Relaxed structures: Si0.09375Ge0.90625/Si0.03125Ge0.96875 on Si(001)

Each layer is strained to the substrate's lattice, and an alloy is one quasirandom cell.

A superlattice of the two layers (Ge88Si8), relaxed in r2SCAN:
96
Lattice="7.682 0 0 0 7.682 0 0 0 34.7117" pbc="T T T"
Si 0.02 0.005 0.743
Ge 3.82 0.004 0.745
Ge 3.847 3.837 0.707
Ge 7.677 3.837 0.719
Si 1.894 0.001 2.132
Ge 5.791 0.027 2.157
Ge 1.923 3.841 2.152
Ge 5.759 3.813 2.178
Ge 1.917 1.889 3.569
Si 5.764 1.914 3.595
Ge 1.917 5.795 3.569
Ge 5.764 5.766 3.596
Ge 3.862 1.914 5.01
Ge 7.66 1.918 5.014
Ge 0.005 5.764 5.039
Ge 3.835 5.769 5.035
Ge 3.843 0.006 6.484
Ge 7.679 0.005 6.483
Ge 0.001 3.836 6.479
Ge 3.84 3.836 6.48
Ge 1.92 0.005 7.933
Ge 5.762 0.001 7.936
Ge 1.916 3.836 7.938
Ge 5.766 3.841 7.941
Ge 1.916 1.917 9.391
Ge 5.766 1.913 9.395
Ge 1.916 5.765 9.39
Ge 5.767 5.769 9.393
Ge 3.839 1.917 10.836
Ge 3.843 5.765 10.84
Ge 0.003 1.889 10.857
Ge -0.001 5.793 10.862
Si 0.02 0.003 12.297
Ge 3.82 0.003 12.301
Ge 3.846 3.838 12.285
Ge 7.677 3.838 12.278
Si 1.893 0.001 13.689
Ge 5.791 0.027 13.715
Ge 1.915 3.842 13.722
Ge 5.767 3.813 13.748
Ge 1.91 1.883 15.132
Ge 1.91 5.8 15.133
Si 5.771 1.909 15.158
Ge 5.771 5.771 15.159
Ge 3.862 1.908 16.558
Ge 7.66 1.889 16.59
Ge 0.005 5.793 16.616
Ge 3.834 5.773 16.584
Ge 3.844 0.006 18.036
Si 7.678 0.006 18.034
Ge 0.002 3.835 18.027
Ge 3.838 3.834 18.014
Ge 1.891 0.007 19.455
Ge 5.79 0.001 19.461
Ge 1.923 3.834 19.477
Ge 5.759 3.84 19.474
Ge 1.917 1.915 20.929
Ge 5.764 1.917 20.926
Ge 1.917 5.766 20.919
Ge 5.764 5.765 20.924
Ge 3.841 1.917 22.38
Ge 7.681 1.921 22.384
Ge 0.001 5.761 22.381
Ge 3.84 5.765 22.377
Ge 0 -0.001 23.836
Ge 3.841 -0.001 23.837
Ge 0 3.842 23.836
Ge 3.84 3.842 23.838
Ge 1.92 0 25.291
Ge 5.762 -0.001 25.29
Ge 1.916 3.841 25.295
Ge 5.766 3.842 25.295
Ge 1.916 1.918 26.748
Ge 5.766 1.918 26.748
Ge 1.916 5.764 26.748
Ge 5.766 5.764 26.748
Ge 0 1.895 28.216
Ge 3.841 1.923 28.195
Ge 0 5.787 28.216
Ge 3.841 5.759 28.194
Si 0.001 -0.001 29.64
Ge 3.841 -0.001 29.643
Ge 7.681 3.842 29.647
Ge 3.842 3.842 29.654
Ge 5.791 0 31.065
Ge 1.916 3.843 31.104
Ge 5.767 3.841 31.11
Ge 1.891 7.68 31.069
Ge 1.911 1.909 32.539
Ge 5.771 1.903 32.545
Ge 1.911 5.773 32.549
Ge 5.772 5.779 32.546
Ge 0.004 1.888 34.011
Ge 3.838 1.906 33.979
Ge 3.844 5.776 33.988
Ge 7.68 5.795 34.019
